Relaxed structures: Zn0.375Cd0.625Se/Zn0.5625Cd0.3125Mg0.125S0.3125Se0.6875 on InP(001)

Each layer is strained to the substrate's lattice, and an alloy is one quasirandom cell.

Bulk Zn0.5625Cd0.3125Mg0.125S0.3125Se0.6875, strained in its (001) plane (5 Cd, 2 Mg, 5 S, 11 Se and 9 Zn atoms), relaxed in r2SCAN+rVV10:
32
Lattice="8.3226 0 0 0 8.3226 0 0 0 11.0742" pbc="T T T"
Zn 0.075 8.293 0.627
Cd 0.11 4.19 0.662
Zn 4.039 4.259 0.727
Zn 4.111 8.234 0.691
Se 6.253 8.198 1.904
Se 6.139 4.281 1.997
Se 2.089 8.318 2.07
S 2.186 4.172 2.153
Cd 6.175 2.046 3.41
Zn 2.126 2.129 3.37
Zn 2.119 6.202 3.373
Zn 6.195 6.27 3.419
Se 0.015 6.29 4.638
Se 0.123 2.023 4.755
Se 4.134 6.257 4.817
Se 4.017 2.075 4.936
Cd 0.049 4.202 6.209
Zn 4.092 4.201 6.216
Mg 0.144 8.267 6.235
Zn 4.059 8.288 6.256
Se 6.197 8.305 7.472
Se 6.13 4.18 7.579
S 2.162 8.234 7.664
Se 2.176 4.242 7.758
Mg 2.081 1.981 9.03
Cd 6.25 2.045 9.099
Zn 2.119 6.333 9.077
Cd 6.186 6.281 9.159
S 0.085 1.963 10.445
S 0.143 6.361 10.359
S 4 6.249 10.497
Se 4.09 2.086 10.584

A superlattice of the two layers (22 Cd, 2 Mg, 6 S, 42 Se and 24 Zn atoms), relaxed in r2SCAN:
96
Lattice="8.3226 0 0 0 8.3226 0 0 0 34.6611" pbc="T T T"
Zn 0.033 0.036 0.742
Cd 4.14 0.019 0.836
Cd 0.02 4.148 0.806
Cd 4.156 4.155 0.814
Se 6.385 0.128 2.229
Se 1.946 0.1 2.288
Se 2.086 4.055 2.433
Se 6.252 4.056 2.399
Zn 2.049 2.035 3.819
Zn 6.296 2.042 3.791
Cd 2.042 6.285 3.817
Cd 6.305 6.307 3.762
Se 4.179 1.944 5.111
Se 0.005 2.07 5.243
Se 4.188 6.345 5.308
Se 8.318 6.235 5.438
Zn 0.018 0.034 6.676
Zn 4.186 0.033 6.669
Zn 0.008 4.108 6.679
Cd 4.175 4.091 6.675
Se 2.098 0.013 8.005
Se 6.261 0.013 8.011
Se 1.97 4.155 8.135
Se 6.373 4.157 8.14
Cd 2.027 2.036 9.683
Cd 6.305 2.039 9.68
Cd 2.03 6.294 9.694
Cd 6.305 6.294 9.696
Se 4.168 2.088 11.185
Se 4.168 6.23 11.244
Se 0.001 1.951 11.355
Se 0.005 6.373 11.415
Cd 4.175 0.028 12.804
Cd 4.17 4.125 12.833
Cd 8.318 4.132 12.827
Zn 8.31 0.038 12.88
Se 1.999 0.128 14.298
Se 6.323 0.103 14.339
Se 2.082 4.037 14.428
Se 6.244 4.05 14.449
Cd 2.074 6.286 15.779
Zn 2.085 2.041 15.853
Zn 6.237 2.049 15.86
Cd 6.237 6.268 15.867
Se 0.006 1.972 17.216
Se 4.151 2.073 17.247
Se 4.12 6.226 17.414
Se 0.029 6.327 17.401
Zn 4.14 0.028 18.647
Zn 0.026 0.033 18.737
Zn 4.081 4.119 18.71
Cd 0.063 4.097 18.783
Se 6.21 8.259 19.991
Se 2.12 0.036 20.065
Se 6.1 4.219 20.106
S 2.221 4.129 20.158
Zn 2.152 2.123 21.42
Zn 2.14 6.202 21.35
Zn 6.161 6.272 21.437
Cd 6.176 2.036 21.579
Se 0.02 6.299 22.628
Se 0.16 2.017 22.838
Se 4.113 6.263 22.855
Se 3.992 2.086 23.036
Cd 0.049 4.232 24.236
Zn 4.081 4.229 24.285
Mg 0.125 8.243 24.282
Zn 4.029 8.281 24.303
Se 6.177 8.303 25.519
Se 6.132 4.188 25.624
S 2.142 8.227 25.714
Se 2.164 4.248 25.813
Mg 2.078 1.979 27.058
Cd 6.219 2.047 27.148
Zn 2.117 6.334 27.123
Cd 6.16 6.284 27.212
S 0.133 6.366 28.379
S 0.08 1.959 28.465
S 3.982 6.251 28.565
Se 4.065 2.093 28.659
Cd 0.119 4.192 29.736
Zn 0.076 8.289 29.721
Zn 4.085 8.234 29.844
Zn 4.017 4.273 29.895
Se 6.271 8.174 31.004
Se 6.17 4.311 31.1
Se 2.044 8.301 31.211
S 2.134 4.193 31.308
Cd 6.249 2.048 32.444
Zn 2.07 2.12 32.494
Zn 2.062 6.214 32.569
Zn 6.268 6.275 32.556
Se 0.097 2.004 33.939
Se 4.059 2.081 33.882
Se 4.169 6.256 33.881
Se 0 6.334 33.963
